Relaxed structures from a DFT study of a Si dangling bond (backed by three O) near the interface of SiO2 on the polar faces of 4H-SiC

They can include metastable forms and reference structures, such as a clean host or a free molecule. Learned potentials proposed many of the starting structures, and made any amorphous part.

A reaction's end (C91ClH8O63Si120, net moment 1 μB), relaxed in HSE06:
283
Lattice="11.0972 0 0 -0.4268 11.089 0 -0.8096 0.6209 25.9901" pbc="T T T"
C 4.055 4.629 0.515
C 3.163 7.623 0.634
C 7.959 1.045 0.741
C 4.932 1.629 0.657
C 0.963 5.298 0.73
C 6.149 6.861 0.71
C 8.268 9.03 0.709
C 10.846 0.112 0.776
C 1.883 2.379 0.771
C 10.009 3.05 0.8
C 7.028 3.889 0.788
C 9.179 6.067 0.815
C 0.178 8.288 0.813
C 5.301 9.815 0.789
C 2.313 10.56 0.769
Si 3.624 2.893 1.242
Si 2.747 5.849 1.177
Si 5.731 5.127 1.301
Si 4.87 8.084 1.338
Si 7.029 10.325 1.279
Si 1.455 0.66 1.39
Si 6.593 2.174 1.361
Si 0.602 3.577 1.394
Si 8.732 4.318 1.399
Si -0.231 6.583 1.444
Si 7.847 7.32 1.355
Si 1.89 8.818 1.351
Si 9.976 9.498 1.384
Si 4.03 11.041 1.37
Si 9.629 1.364 1.507
C 2.747 5.841 3.128
C 6.591 2.151 3.244
C 3.618 2.896 3.168
C 5.724 5.111 3.2
C 7.871 7.319 3.237
C 4.873 8.072 3.221
C 1.902 8.804 3.237
C 7.03 10.312 3.195
C 4.032 11.035 3.247
C 1.465 0.667 3.267
C 9.598 1.387 3.34
C 0.616 3.608 3.269
C 8.732 4.356 3.269
C -0.225 6.571 3.295
C 9.995 9.52 3.264
Si 5.306 3.386 3.846
Si 2.339 4.125 3.824
Si 4.444 6.34 3.825
Si 6.588 8.571 3.837
Si 6.168 0.428 3.865
Si 3.182 1.178 3.86
Si 0.207 1.895 3.925
Si 8.295 2.632 3.894
Si 10.442 4.843 3.895
Si 7.433 5.594 3.857
Si 1.494 7.071 3.853
Si 9.577 7.803 3.89
Si 3.603 9.306 3.868
Si 0.615 10.025 3.883
Si 8.722 10.749 3.902
C 5.31 3.381 5.744
C 2.342 4.125 5.733
C 7.439 5.596 5.746
C 4.451 6.344 5.727
C 1.492 7.073 5.747
C 6.587 8.566 5.734
C 6.168 0.417 5.754
C 3.182 1.173 5.76
C 0.199 1.897 5.796
C 8.294 2.632 5.772
C 10.441 4.849 5.771
C 9.582 7.807 5.77
C 3.605 9.304 5.76
C 0.619 10.029 5.775
C 8.721 10.754 5.78
Si 1.48 0.669 6.402
Si 9.576 1.395 6.384
Si 6.583 2.138 6.377
Si 3.611 2.893 6.386
Si 0.639 3.629 6.38
Si 8.725 4.362 6.372
Si 5.727 5.112 6.359
Si 2.761 5.844 6.381
Si -0.217 6.578 6.369
Si 7.862 7.328 6.36
Si 4.882 8.067 6.369
Si 1.906 8.798 6.388
Si 10.008 9.532 6.397
Si 7.012 10.278 6.395
Si 4.035 11.027 6.389
C 8.73 4.36 8.247
C 5.725 5.115 8.241
C -0.212 6.584 8.242
C 7.86 7.335 8.234
C 1.479 0.673 8.29
C 9.575 1.393 8.254
C 6.579 2.129 8.258
C 3.613 2.888 8.283
C 0.645 3.631 8.255
C 2.759 5.844 8.277
C 4.886 8.066 8.262
C 1.907 8.799 8.276
C 10.01 9.538 8.279
C 7.013 10.283 8.284
C 4.034 11.024 8.284
Si 10.04 3.108 8.845
Si 6.99 3.861 8.832
Si 9.162 6.118 8.82
Si 7.873 0.921 8.913
Si 4.881 1.655 8.938
Si 1.91 2.404 8.922
Si 4.033 4.611 8.916
Si 1.053 5.349 8.907
Si 6.163 6.834 8.885
Si 3.189 7.568 8.913
Si 0.197 8.303 8.896
Si 8.295 9.049 8.899
Si 5.307 9.786 8.919
Si 2.331 10.526 8.911
Si -0.665 11.269 8.904
C 10.053 3.097 10.703
C 6.982 3.852 10.681
C 9.163 6.125 10.666
C 7.877 0.927 10.821
C 1.909 2.414 10.826
C 4.038 4.613 10.821
C 1.053 5.345 10.814
C 6.166 6.833 10.78
C 3.194 7.57 10.817
C 0.193 8.298 10.782
C 8.294 9.049 10.791
C 5.309 9.787 10.821
C 2.327 10.528 10.797
C -0.668 11.278 10.792
C 4.879 1.655 10.865
Si 8.732 4.358 11.085
Si 1.472 0.679 11.401
Si 9.587 1.43 11.447
Si 6.605 2.169 11.446
Si 5.771 5.097 11.386
Si -0.256 6.564 11.389
Si 7.882 7.302 11.381
Si 1.895 8.802 11.409
Si 10.013 9.546 11.386
Si 7.019 10.284 11.435
Si 3.601 2.906 11.5
Si 0.604 3.625 11.452
Si 2.765 5.847 11.451
Si 4.902 8.063 11.461
Si 4.021 11.002 11.474
C 8.74 4.342 12.808
C 1.477 0.682 13.257
C 5.819 5.086 13.266
C -0.282 6.533 13.288
C 7.902 7.272 13.275
C 1.876 8.799 13.278
C 10.016 9.561 13.251
C 7.02 10.285 13.323
C 9.584 1.457 13.421
C 6.622 2.183 13.376
C 0.563 3.629 13.402
C 2.786 5.863 13.357
C 4.922 8.058 13.403
C 4.019 10.983 13.394
C 3.584 2.928 13.466
Si 10.195 4.796 13.836
Si 7.64 5.44 13.785
Si 9.599 7.816 13.831
Si 8.358 2.886 13.866
Si 4.557 6.301 13.922
Si 1.422 7.076 13.888
Si 0.618 10.049 13.871
Si 8.731 10.779 13.917
Si 6.168 0.436 13.957
Si 3.162 1.15 13.956
Si 0.226 1.876 13.984
Si 5.354 3.421 13.963
Si 2.241 4.203 14.042
Si 6.669 8.531 13.957
Si 3.552 9.217 14.018
C 8.723 4.411 15.123
H 1.262 7.151 15.336
O 9.551 7.946 15.459
O 0.666 10.214 15.515
O 8.745 10.519 15.547
O 6.052 0.464 15.573
O 2.953 1.025 15.585
O 0.429 1.658 15.643
O 5.536 3.642 15.594
O 4.795 6.161 15.553
O 7.008 8.567 15.585
O 3.299 8.936 15.626
O 1.962 4.498 15.654
Si 8.507 9.009 16.112
Si 1.528 0.541 16.207
H 8.708 4.449 16.208
Si 5.167 4.913 16.525
Si 6.223 0.777 17.132
H 10.396 1.734 17.059
Si 2.385 5.129 17.096
O 2.467 6.744 17.091
Si 3.08 8.252 17.093
O 7.446 1.814 17.302
O 3.855 4.53 17.378
O 4.889 1.478 17.745
O 6.215 5.3 17.697
O 4.555 8.256 17.728
O 8.801 8.95 17.674
O 6.104 10.445 17.849
O 1.221 11.488 17.806
O 10.011 1.511 17.916
O 2.08 9.095 18.047
O 1.494 4.58 18.334
Si 8.618 2.15 18.36
O 8.754 3.772 18.478
Si 5.596 9.104 18.604
O 8.932 6.473 18.682
Si 8.408 7.994 18.909
Si 1.476 10.315 18.923
O 6.804 8.11 18.992
Si 4.521 2.216 19.141
H 0.47 7.12 19.138
O 2.957 2.584 19.259
Si 5.902 5.017 19.287
O 5.43 3.499 19.433
Si 8.728 5.061 19.456
Si 1.843 3.675 19.65
O 0.069 10.028 19.65
O 8.172 1.456 19.754
O 4.882 9.588 19.954
O 7.261 5.167 20.128
Cl 4.586 6.282 20.139
O 2.512 10.648 20.143
O 0.487 2.961 20.176
O 9.062 8.578 20.249
O 4.937 1.176 20.292
O 9.812 4.848 20.623
Si 4.057 10.766 20.655
Si -1.002 9.68 20.806
O 2.365 4.567 20.915
Si 8.656 1.147 21.259
Si -0.536 3.572 21.289
O 9.238 10.964 21.295
O 9.499 2.453 21.727
O 1.046 6.655 21.788
O -0.23 8.998 22.058
O 7.331 0.912 22.178
Si 1.616 5.194 22.206
O 4.51 10.662 22.207
O 0.364 4.177 22.51
Si 0.194 7.621 22.766
Si 5.613 11.512 23.053
O 9.963 6.793 23.226
O 2.503 5.444 23.536
O 5.212 1.55 23.831
O 1.146 7.917 24.047
O 8.819 4.463 24.129
O 9.745 2.032 24.335
O 4.148 3.695 24.25
O 5.055 5.999 24.32
O 3.929 8.195 24.284
O 6.669 8.244 24.302
O 2.37 10.12 24.348
O 6.164 10.647 24.288
O -0.006 11.257 24.349
O 2.624 1.589 24.384
O 8.708 10.376 24.356
Si 9.582 5.876 24.492
Si 3.674 5.161 24.621
Si 4.084 2.197 24.761
Si 5.307 7.516 24.833
Si 2.434 8.567 24.776
Si 7.31 9.672 24.844
Si 1.493 11.328 24.918
Si 9.625 11.631 24.905
Si 8.788 3.122 25.068
O -0.107 5.667 25.309
O 7.437 2.145 25.356
O 8.547 6.765 25.374
H 0.992 3.009 25.667
H 6.248 4.497 25.684
H -0.651 8.864 25.709
H 4.462 10.448 25.686
